Relaxed surfaces of PbLi2Cl6 (P-31m)

Miller indices refer to the conventional cell with roughly a = 6.4 Å, c = 6.0 Å. A slab's termination, or an adsorbate's site, needn't be the most stable one. Unless it was free, the lattice is the bulk crystal's, which may come from another functional.

A (0001) slab (18 Cl, 6 Li and 3 Pb atoms), relaxed in r2SCAN+rVV10:
27
Lattice="6.362 0 0 -3.181 5.5097 0 0 0 29.0561" pbc="T T F"
Cl 4.256 0 7.194
Cl 1.053 1.824 7.194
Cl -2.128 3.686 7.194
Pb 0 0 8.621
Li 3.181 1.837 8.612
Li 0 3.673 8.612
Cl 2.115 0 10.037
Cl -1.058 1.832 10.037
Cl 2.123 3.678 10.037
Cl 4.249 0 13.109
Cl 1.057 1.83 13.109
Cl -2.124 3.679 13.109
Pb 0 0 14.528
Li 3.181 1.837 14.528
Li 0 3.673 14.528
Cl 2.113 0 15.947
Cl -1.057 1.83 15.947
Cl 2.124 3.679 15.947
Cl 4.247 0 19.019
Cl 1.058 1.832 19.019
Cl -2.123 3.678 19.019
Pb 0 0 20.435
Li 3.181 1.837 20.444
Li 0 3.673 20.444
Cl 2.106 0 21.862
Cl -1.053 1.824 21.862
Cl 2.128 3.686 21.862

A (10-12) slab (24 Cl, 8 Li and 4 Pb atoms), relaxed in r2SCAN+rVV10:
36
Lattice="6.362 0 0 0 12.499 0 0 0 26.4512" pbc="T T F"
Cl 4.419 11.5 7.301
Cl 1.146 9.751 8.005
Li 0.039 11.796 8.637
Cl 4.274 8.221 8.9
Pb 3.217 10.525 9.294
Cl 2.022 0.218 9.65
Cl 1.074 6.49 9.765
Li 0.034 8.792 10.162
Cl 4.274 4.888 10.633
Cl 5.302 11.104 10.658
Li 3.205 7.22 10.992
Cl 2.142 9.497 11.382
Cl 1.06 3.266 11.516
Pb 0.019 5.561 11.888
Cl 5.33 7.844 12.271
Cl 4.221 1.649 12.442
Li 3.192 3.949 12.774
Cl 2.132 6.237 13.129
Cl 1.049 0.042 13.322
Li 6.351 2.33 13.677
Cl 5.322 4.629 14.009
Cl 4.213 10.933 14.18
Pb 3.162 0.718 14.563
Cl 2.121 3.013 14.935
Cl 1.039 9.281 15.069
Li 6.338 11.557 15.459
Cl 5.269 1.391 15.818
Cl 4.241 7.673 15.794
Li 3.147 9.986 16.289
Cl 2.107 12.287 16.687
Cl 1.159 6.06 16.801
Pb 6.326 8.253 17.157
Cl 5.269 10.557 17.552
Li 3.142 6.982 17.814
Cl 2.035 9.027 18.446
Cl 5.124 7.278 19.15

A (10-11) slab (18 Cl, 6 Li and 3 Pb atoms), relaxed in r2SCAN+rVV10:
27
Lattice="6.362 0 0 3.181 8.0718 0 0 0 27.0861" pbc="T T F"
Cl 4.406 0.833 7.238
Li 6.387 1.561 8.402
Cl 4.312 7.494 8.485
Cl 2.009 2.77 9.042
Pb 3.202 0.584 9.444
Cl 7.435 6.348 9.838
Cl 5.29 1.585 10.533
Li 3.196 7.325 10.848
Cl 4.236 5.05 11.231
Cl 2.132 0.326 11.756
Li 6.367 6.117 12.162
Cl 7.432 3.818 12.586
Cl 8.492 7.145 13.15
Pb 3.181 4.861 13.543
Cl 4.232 2.578 13.937
Cl 5.292 5.904 14.5
Li 6.357 3.605 14.924
Cl 1.049 1.325 15.33
Cl 2.126 4.672 15.855
Li 3.166 2.398 16.238
Cl 4.253 0.065 16.553
Cl 5.289 3.374 17.248
Pb 6.341 1.067 17.642
Cl 4.353 6.953 18.044
Cl 2.05 2.228 18.601
Li 3.156 0.09 18.684
Cl 5.137 0.818 19.848

A (20-21) slab (30 Cl, 10 Li and 5 Pb atoms), relaxed in r2SCAN+rVV10:
45
Lattice="6.362 0 0 3.181 13.021 0 0 0 28.9226" pbc="T T F"
Cl 4.406 2.495 7.205
Li 6.387 3.543 8.083
Cl 2.005 4.898 8.29
Cl 1.134 1.553 8.84
Pb 3.204 2.962 9.379
Cl 4.389 7.959 9.718
Cl 5.283 4.272 10.081
Cl 4.259 0.905 10.483
Li 6.368 8.999 10.617
Cl 8.355 10.347 10.836
Li 6.377 2.16 11.136
Cl 7.471 7 11.358
Cl 2.133 3.462 11.647
Pb 3.185 8.391 11.898
Cl 1.055 0.129 12.21
Cl 5.271 9.679 12.634
Li 3.187 1.431 12.761
Cl 4.244 6.331 12.993
Cl 5.311 2.723 13.363
Li 6.364 7.553 13.683
Cl 7.431 12.412 13.885
Cl 8.48 8.867 14.18
Pb 6.362 0.682 14.461
Cl 7.425 5.518 14.743
Cl 2.112 1.973 15.037
Li 3.179 6.832 15.239
Cl 4.232 11.662 15.56
Cl 5.299 8.054 15.93
Li 6.356 12.954 16.162
Cl 4.272 4.707 16.289
Cl 5.307 1.235 16.712
Pb 6.359 5.994 17.025
Cl 7.41 10.923 17.276
Cl 2.072 7.386 17.565
Li 3.166 12.225 17.786
Cl 1.188 4.038 18.087
Li 3.175 5.386 18.306
Cl 2.103 0.459 18.439
Cl 4.26 10.113 18.842
Cl 5.154 6.426 19.205
Pb 6.339 11.424 19.544
Cl 8.409 12.832 20.082
Cl 7.538 9.487 20.633
Li 3.156 10.843 20.839
Cl 5.137 11.89 21.718

A (0001) slab (24 Cl, 8 Li and 4 Pb atoms), relaxed in r2SCAN+rVV10 with the first 12 atoms held:
36
Lattice="6.362 0 0 -3.181 5.5097 0 0 0 34.9551" pbc="T T F"
Pb 0 0 14.528
Li 3.181 1.837 14.528
Li 0 3.673 14.528
Cl 2.114 0 15.947
Cl -1.057 1.831 15.947
Cl 2.124 3.679 15.947
Cl 4.248 0 19.008
Cl 1.057 1.831 19.008
Cl -2.124 3.679 19.008
Pb 0 0 20.427
Li 3.181 1.837 20.427
Li 0 3.673 20.427
Cl 4.256 0 7.194
Cl 1.053 1.824 7.194
Cl -2.128 3.686 7.194
Pb 0 0 8.621
Li 3.181 1.837 8.612
Li 0 3.673 8.612
Cl 2.115 0 10.037
Cl -1.058 1.832 10.037
Cl 2.123 3.678 10.037
Cl 4.249 0 13.109
Cl 1.057 1.83 13.109
Cl -2.124 3.679 13.109
Cl 2.113 0 21.846
Cl -1.057 1.83 21.846
Cl 2.124 3.679 21.846
Cl 4.247 0 24.918
Cl 1.058 1.832 24.918
Cl -2.123 3.678 24.918
Pb 0 0 26.334
Li 3.181 1.837 26.343
Li 0 3.673 26.343
Cl 2.106 0 27.761
Cl -1.053 1.824 27.761
Cl 2.128 3.686 27.761
